Relaxed structures: P6/mmm YGa2(11-20) on Fm-3m Cu(110)

3 cells of YGa2(11-20) on 10 of Cu(110), with [1-101] along [3-32]; the film is strained by +1.0% and +0.3% in the plane and −0.3% along its normal. The learned potential PET-MAD placed the film on the substrate, for up to three pairs of terminations. DFT then relaxed up to 6 Å on each side of the interface, with the rest of the substrate held and the rest of the film rigid, and the same atoms of each slab alone.

The interface (100 Cu, 36 Ga and 18 Y atoms), relaxed in r2SCAN+rVV10:
154
Lattice="-7.5718 3.5694 0 -2.5239 -10.7081 0 0 0 38.4" pbc="T T F"
Cu -3.782 -8.925 7.418
Cu -8.83 -5.356 7.418
Cu -6.306 -5.356 7.418
Cu -3.782 -5.356 7.418
Cu -8.83 -1.787 7.418
Cu -6.306 -1.787 7.418
Cu -3.782 -1.787 7.418
Cu -1.258 -1.787 7.418
Cu -6.306 1.783 7.418
Cu -3.782 1.783 7.418
Cu -7.568 -7.141 8.553
Cu -5.044 -7.141 8.553
Cu -2.52 -7.141 8.553
Cu -7.568 -3.571 8.553
Cu -5.044 -3.571 8.553
Cu -2.52 -3.571 8.553
Cu -7.568 -0.002 8.553
Cu -5.044 -0.002 8.553
Cu -2.52 -0.002 8.553
Cu -7.568 3.568 8.553
Cu -6.305 -8.923 9.85
Cu -3.781 -8.923 9.85
Cu -8.829 -5.354 9.85
Cu -6.305 -5.354 9.85
Cu -3.781 -5.354 9.85
Cu -8.829 -1.784 9.85
Cu -6.305 -1.785 9.85
Cu -3.781 -1.784 9.85
Cu -1.257 -1.784 9.85
Cu -6.305 1.785 9.85
Cu -7.57 -7.139 11.085
Cu -5.046 -7.139 11.085
Cu -2.523 -7.139 11.085
Cu -7.57 -3.57 11.085
Cu -5.046 -3.57 11.085
Cu -2.523 -3.57 11.085
Cu -7.57 0 11.085
Cu -5.046 0 11.085
Cu -2.523 0 11.085
Cu -7.57 3.569 11.085
Cu -3.786 -8.924 12.323
Cu -8.834 -5.354 12.323
Cu -6.31 -5.354 12.323
Cu -3.786 -5.354 12.323
Cu -1.262 -5.354 12.323
Cu -6.31 -1.785 12.323
Cu -3.786 -1.785 12.323
Cu -1.262 -1.785 12.323
Cu -6.31 1.785 12.323
Cu -3.786 1.785 12.323
Cu -7.575 -7.127 13.574
Cu -5.047 -7.133 13.566
Cu -2.524 -7.129 13.587
Cu -7.585 -3.57 13.574
Cu -5.046 -3.57 13.582
Cu -2.522 -3.568 13.599
Cu -7.568 0.002 13.58
Cu -5.046 -0.009 13.574
Cu -2.525 -0.007 13.572
Cu -0.008 -0.01 13.592
Cu -6.317 -8.905 14.816
Cu -3.787 -8.924 14.829
Cu -6.312 -5.339 14.816
Cu -6.313 -1.803 14.834
Cu -6.308 1.797 14.84
Cu -8.856 -5.362 14.852
Cu -3.773 -5.327 14.854
Cu -1.269 -5.337 14.855
Cu -3.789 -1.817 14.858
Cu -1.269 -1.803 14.863
Cu -5.014 -7.103 16.027
Cu -5.049 -0.008 16.038
Cu -2.559 -0.016 16.026
Cu -7.584 -7.107 16.082
Cu -2.521 -7.131 16.1
Cu -7.595 -3.561 16.065
Cu -5.043 -3.579 16.112
Cu -7.561 -0.013 16.081
Cu -0.046 -0.019 16.128
Cu -2.519 -3.573 16.18
Cu -3.816 -8.961 17.332
Cu -6.279 -8.816 17.296
Cu -6.325 -5.346 17.29
Cu -6.336 1.853 17.332
Cu -8.881 -5.393 17.382
Cu -1.274 -5.36 17.433
Cu -3.75 -5.329 17.411
Cu -6.265 -1.806 17.377
Cu -1.283 -1.842 17.404
Cu -3.789 -1.823 17.45
Cu -2.546 0.017 18.415
Cu -4.958 0.197 18.403
Cu -5.108 -7.074 18.456
Cu -7.586 -3.599 18.5
Cu -7.468 -0.056 18.512
Cu -2.653 -7.255 18.583
Cu -5.021 -3.573 18.622
Cu -7.561 -7.101 18.651
Cu -0.096 -0.085 18.796
Cu -2.547 -3.645 18.915
Ga -8.915 -5.493 20.014
Ga -6.022 1.842 20.001
Ga -4.221 -5.526 20.096
Ga -2.443 -1.407 20.246
Y -4.729 -8.897 20.498
Ga -6.39 -4.2 20.481
Ga -0.763 -3.158 20.616
Y -5.572 -1.125 20.566
Y -8.947 -2.567 20.711
Ga -4.706 1.595 22.297
Ga -2.309 -8.693 22.395
Ga -3.793 -6.688 22.418
Ga -3.269 -0.424 22.431
Y -3.457 -3.571 22.466
Y -6.838 -6.085 22.624
Ga -6.586 -2.875 22.614
Y -7.746 2.527 22.599
Ga -7.903 -0.771 22.69
Y -4.766 -8.92 24.493
Ga -5.353 2.517 24.538
Ga -9.223 -6.123 24.565
Ga -4.44 -5.762 24.57
Ga -5.849 -3.83 24.644
Y -8.967 -2.971 24.632
Ga -2.526 -1.361 24.559
Y -5.571 -0.613 24.631
Ga -1.121 -3.3 24.655
Ga -2.369 -8.726 26.669
Ga -3.768 -6.74 26.67
Y -6.856 -5.951 26.688
Y -3.491 -3.571 26.688
Ga -6.576 -2.777 26.669
Ga -7.974 -0.791 26.67
Ga -3.211 -0.397 26.669
Ga -4.609 1.588 26.67
Y -7.698 2.378 26.688
Y -4.754 -8.926 28.781
Ga -7.821 -8.159 28.794
Ga -9.26 -6.127 28.79
Ga -4.456 -5.78 28.794
Ga -5.895 -3.747 28.79
Ga -1.091 -3.4 28.794
Y -8.96 -2.977 28.781
Ga -2.529 -1.368 28.79
Y -5.595 -0.598 28.781
Y -6.853 -5.951 30.751
Y -3.488 -3.572 30.751
Y -7.694 2.377 30.751
Ga -2.326 -8.773 31.045
Ga -3.804 -6.694 31.049
Ga -6.532 -2.824 31.045
Ga -8.011 -0.745 31.049
Ga -3.167 -0.445 31.045
Ga -4.646 1.634 31.049

The strained slab of P6/mmm YGa2(11-20) alone (36 Ga and 18 Y atoms), relaxed in r2SCAN+rVV10:
54
Lattice="-7.5718 3.5694 0 -2.5239 -10.7081 0 0 0 24" pbc="T T F"
Ga -7.795 -8.155 6.59
Ga -9.295 -6.113 6.591
Ga -4.429 -5.775 6.59
Ga -5.93 -3.733 6.591
Ga -1.064 -3.396 6.59
Ga -2.564 -1.354 6.591
Y -4.759 -8.918 6.831
Y -8.966 -2.968 6.831
Y -5.6 -0.589 6.831
Ga -2.346 -8.729 8.838
Ga -3.806 -6.728 8.837
Ga -6.553 -2.78 8.838
Ga -8.013 -0.779 8.837
Ga -3.187 -0.4 8.838
Ga -4.648 1.6 8.837
Y -6.862 -5.944 8.881
Y -3.497 -3.565 8.881
Y -7.703 2.384 8.881
Y -4.759 -8.917 10.969
Ga -7.82 -8.104 10.954
Ga -9.27 -6.163 10.954
Ga -4.454 -5.724 10.954
Ga -5.905 -3.783 10.954
Ga -1.089 -3.344 10.954
Y -8.965 -2.968 10.969
Ga -2.539 -1.404 10.954
Y -5.6 -0.589 10.969
Ga -2.375 -8.718 13.044
Ga -3.774 -6.733 13.045
Ga -6.582 -2.769 13.044
Ga -7.98 -0.784 13.045
Ga -3.217 -0.39 13.044
Ga -4.615 1.596 13.045
Y -6.862 -5.944 13.063
Y -3.497 -3.564 13.063
Y -7.703 2.385 13.063
Y -4.76 -8.919 15.155
Ga -7.827 -8.152 15.169
Ga -9.266 -6.12 15.164
Ga -4.462 -5.772 15.169
Ga -5.9 -3.74 15.164
Ga -1.097 -3.393 15.169
Y -8.966 -2.97 15.155
Ga -2.535 -1.36 15.164
Y -5.601 -0.59 15.155
Y -6.859 -5.944 17.126
Y -3.494 -3.564 17.126
Y -7.7 2.385 17.126
Ga -2.332 -8.766 17.42
Ga -3.81 -6.687 17.424
Ga -6.538 -2.817 17.42
Ga -8.017 -0.738 17.424
Ga -3.173 -0.437 17.42
Ga -4.651 1.642 17.424
